Relaxed surfaces of Ga3Fe7 (R-3m)

Miller indices refer to the conventional cell with roughly a = 4.1 Å, c = 25.2 Å. A slab's termination, or an adsorbate's site, needn't be the most stable one. Unless it was free, the lattice is the bulk crystal's, which may come from another functional.

A (11-20) slab with H added as an adsorbate (Fe35Ga15H, net moment 92.7 μB), relaxed in r2SCAN with the first 30 atoms held:
51
Lattice="7.1195 0 0 2.3732 8.4229 0 0 0 22.3609" pbc="T T F"
Ga 2.558 3.231 5.479
Ga 6.935 5.192 5.479
Ga 0 0 5.682
Fe 2.396 0.791 5.842
Fe 7.261 2.657 5.845
Fe 2.231 5.766 5.845
Fe 7.097 7.631 5.842
Fe 4.777 1.664 5.955
Fe 4.716 6.759 5.955
Fe 4.746 4.211 6.115
Fe 1.187 4.211 7.622
Fe 3.559 2.606 7.841
Fe 5.934 5.817 7.841
Ga 3.56 0 7.917
Fe 5.956 0.752 7.855
Fe 1.206 1.679 7.899
Ga 5.995 3.189 7.947
Ga 3.497 5.234 7.947
Fe 8.287 6.744 7.899
Fe 3.536 7.67 7.855
Ga 0 0 9.93
Fe 2.379 0.829 9.93
Fe 4.771 1.669 9.93
Fe 7.161 2.516 9.93
Ga 2.344 3.307 9.93
Fe 4.746 4.211 9.93
Ga 7.148 5.116 9.93
Fe 2.331 5.907 9.93
Fe 4.721 6.754 9.93
Fe 7.113 7.594 9.93
Ga 3.566 0.008 11.936
Ga 6.003 3.197 11.915
Ga 3.506 5.243 11.915
Fe 5.956 0.76 12.009
Fe 1.213 1.677 11.965
Fe 3.561 2.605 12.027
Fe 5.933 5.832 12.012
Fe 8.285 6.753 11.959
Fe 3.544 7.673 11.994
Fe 1.201 4.214 12.222
Fe 4.751 4.227 13.74
Fe 4.809 1.697 13.916
Fe 4.73 6.793 13.919
Fe 2.416 0.84 14.037
Fe 7.28 2.662 14.013
Fe 2.237 5.796 14.003
Fe 7.135 7.647 14.03
Ga 0.026 0.013 14.163
Ga 6.939 5.204 14.35
Ga 2.566 3.263 14.38
H 5.628 7.985 14.95

A (11-20) slab with H added as an adsorbate (Fe35Ga15H, net moment 92.7 μB), relaxed in r2SCAN with the first 30 atoms held:
51
Lattice="7.1195 0 0 2.3732 8.4229 0 0 0 22.3609" pbc="T T F"
Ga 2.558 3.231 5.479
Ga 6.935 5.192 5.479
Ga 0 0 5.682
Fe 2.396 0.791 5.842
Fe 7.261 2.657 5.845
Fe 2.231 5.766 5.845
Fe 7.097 7.631 5.842
Fe 4.777 1.664 5.955
Fe 4.716 6.759 5.955
Fe 4.746 4.211 6.115
Fe 1.187 4.211 7.622
Fe 3.559 2.606 7.841
Fe 5.934 5.817 7.841
Ga 3.56 0 7.917
Fe 5.956 0.752 7.855
Fe 1.206 1.679 7.899
Ga 5.995 3.189 7.947
Ga 3.497 5.234 7.947
Fe 8.287 6.744 7.899
Fe 3.536 7.67 7.855
Ga 0 0 9.93
Fe 2.379 0.829 9.93
Fe 4.771 1.669 9.93
Fe 7.161 2.516 9.93
Ga 2.344 3.307 9.93
Fe 4.746 4.211 9.93
Ga 7.148 5.116 9.93
Fe 2.331 5.907 9.93
Fe 4.721 6.754 9.93
Fe 7.113 7.594 9.93
Ga 3.56 0 11.932
Fe 1.201 1.681 11.947
Ga 5.992 3.187 11.915
Ga 3.501 5.236 11.915
Fe 8.291 6.742 11.947
Fe 5.95 0.752 12.011
Fe 3.558 2.599 12.03
Fe 5.934 5.824 12.03
Fe 3.543 7.671 12.011
Fe 1.187 4.211 12.229
Fe 4.746 4.211 13.747
Fe 4.758 1.636 13.944
Fe 4.735 6.787 13.944
Fe 2.355 0.832 13.996
Fe 7.26 2.643 14.009
Fe 2.233 5.78 14.009
Fe 7.138 7.591 13.996
Ga 0 0 14.173
Ga 2.552 3.247 14.38
Ga 6.94 5.175 14.38
H 3.56 0 14.942

A (11-20) slab with CH3 added as an adsorbate (CFe35Ga15H3, net moment 92.5 μB), relaxed in r2SCAN with the first 30 atoms held:
54
Lattice="7.1195 0 0 2.3732 8.4229 0 0 0 22.3609" pbc="T T F"
Ga 2.558 3.231 5.479
Ga 6.935 5.192 5.479
Ga 0 0 5.682
Fe 2.396 0.791 5.842
Fe 7.261 2.657 5.845
Fe 2.231 5.766 5.845
Fe 7.097 7.631 5.842
Fe 4.777 1.664 5.955
Fe 4.716 6.759 5.955
Fe 4.746 4.211 6.115
Fe 1.187 4.211 7.622
Fe 3.559 2.606 7.841
Fe 5.934 5.817 7.841
Ga 3.56 0 7.917
Fe 5.956 0.752 7.855
Fe 1.206 1.679 7.899
Ga 5.995 3.189 7.947
Ga 3.497 5.234 7.947
Fe 8.287 6.744 7.899
Fe 3.536 7.67 7.855
Ga 0 0 9.93
Fe 2.379 0.829 9.93
Fe 4.771 1.669 9.93
Fe 7.161 2.516 9.93
Ga 2.344 3.307 9.93
Fe 4.746 4.211 9.93
Ga 7.148 5.116 9.93
Fe 2.331 5.907 9.93
Fe 4.721 6.754 9.93
Fe 7.113 7.594 9.93
Ga 5.948 3.138 11.907
Ga 3.447 5.166 11.913
Fe 5.919 0.715 11.995
Fe 1.191 1.619 11.977
Fe 3.537 2.533 12.006
Fe 5.892 5.774 12.006
Fe 8.241 6.711 11.976
Fe 3.511 7.607 11.983
Ga 5.9 8.369 11.951
Fe 8.241 4.166 12.188
Fe 4.676 4.106 13.745
Fe 4.723 1.557 13.937
Fe 4.607 6.626 13.871
Fe 7.178 2.536 13.993
Fe 2.141 5.7 14.004
Fe 2.347 0.673 14.078
Fe 6.99 7.53 14.082
Ga 9.437 8.312 14.123
Ga 2.455 3.152 14.272
Ga 6.861 5.08 14.35
C 3.91 0.447 15.692
H 4.5 1.282 16.107
H 6.704 7.954 16.149
H 2.91 0.545 16.153

A (11-20) slab with CH3 added as an adsorbate (CFe35Ga15H3, net moment 91.8 μB), relaxed in r2SCAN with the first 30 atoms held:
54
Lattice="7.1195 0 0 2.3732 8.4229 0 0 0 22.3609" pbc="T T F"
Ga 2.558 3.231 5.479
Ga 6.935 5.192 5.479
Ga 0 0 5.682
Fe 2.396 0.791 5.842
Fe 7.261 2.657 5.845
Fe 2.231 5.766 5.845
Fe 7.097 7.631 5.842
Fe 4.777 1.664 5.955
Fe 4.716 6.759 5.955
Fe 4.746 4.211 6.115
Fe 1.187 4.211 7.622
Fe 3.559 2.606 7.841
Fe 5.934 5.817 7.841
Ga 3.56 0 7.917
Fe 5.956 0.752 7.855
Fe 1.206 1.679 7.899
Ga 5.995 3.189 7.947
Ga 3.497 5.234 7.947
Fe 8.287 6.744 7.899
Fe 3.536 7.67 7.855
Ga 0 0 9.93
Fe 2.379 0.829 9.93
Fe 4.771 1.669 9.93
Fe 7.161 2.516 9.93
Ga 2.344 3.307 9.93
Fe 4.746 4.211 9.93
Ga 7.148 5.116 9.93
Fe 2.331 5.907 9.93
Fe 4.721 6.754 9.93
Fe 7.113 7.594 9.93
Ga 3.637 0.145 11.905
Fe 1.255 1.829 11.919
Ga 6.072 3.387 11.936
Fe 8.392 6.829 11.89
Fe 3.661 2.721 12.038
Ga 3.644 5.301 11.976
Fe 6.025 6.001 12.037
Fe 6.033 0.915 12.058
Fe 1.309 4.306 12.06
Fe 3.615 7.775 12.058
Fe 2.677 1.346 13.891
Fe 7.445 8.106 13.894
Fe 5.062 2.187 14.049
Fe 7.458 3.053 14.021
Fe 5.186 4.632 14.003
Fe 2.681 6.433 13.977
Fe 5.071 7.202 13.966
Ga 7.448 5.674 14.132
Ga 0.343 0.509 14.191
Ga 2.765 3.843 14.259
C 5.92 3.324 15.701
H 6.944 3.22 16.107
H 5.545 4.273 16.122
H 5.332 2.531 16.195
